Relaxed structures from a DFT study of a free-standing 0.62 nm thick (111) film of Cu (Fm-3m); 3 atomic layers, with 9 F atoms/nm² adsorbed in an ordered layer on the top face

They can include metastable forms, forms that only their symmetry keeps from distorting, and reference structures, such as a clean host or a free molecule. Many lattices were held, and may come from another functional.

A film (6 Cu and 1 F atoms), relaxed in PBEsol:
7
Lattice="3.7926 2.1896 0 -1.2642 2.1896 0 0 0 19.1" pbc="T T F"
Cu 0.03 1.35 7.521
Cu 1.298 3.543 7.52
Cu 0.039 2.81 9.537
Cu 2.575 2.814 9.585
Cu 1.349 2.099 11.54
Cu 2.545 4.249 11.632
F 0.203 1.431 12.973

A film (6 Cu and 1 F atoms), relaxed in r2SCAN:
7
Lattice="3.7926 2.1896 0 -1.2642 2.1896 0 0 0 19.1" pbc="T T F"
Cu -0.014 1.455 7.437
Cu 2.511 1.453 7.438
Cu 1.261 0.732 9.516
Cu 2.516 2.916 9.46
Cu 0.016 0.013 11.473
Cu 1.205 2.159 11.586
F 2.655 1.536 12.907

A film (6 Cu and 1 F atoms), relaxed in PBEsol:
7
Lattice="3.7926 2.1896 0 -1.2642 2.1896 0 0 0 19.1" pbc="T T F"
Cu 2.538 1.473 7.432
Cu 0.014 1.475 7.462
Cu 1.293 0.754 9.483
Cu 2.542 2.934 9.493
Cu 0.004 0.009 11.488
Cu 1.326 2.233 11.545
F 1.158 0.676 12.916

A film (6 Cu and 1 F atoms), relaxed in r2SCAN:
7
Lattice="3.7926 2.1896 0 -1.2642 2.1896 0 0 0 19.1" pbc="T T F"
Cu 2.535 1.471 7.424
Cu 0.012 1.474 7.451
Cu 1.296 0.755 9.48
Cu 2.541 2.934 9.489
Cu 0 0.007 11.492
Cu 1.329 2.234 11.563
F 1.16 0.677 12.918
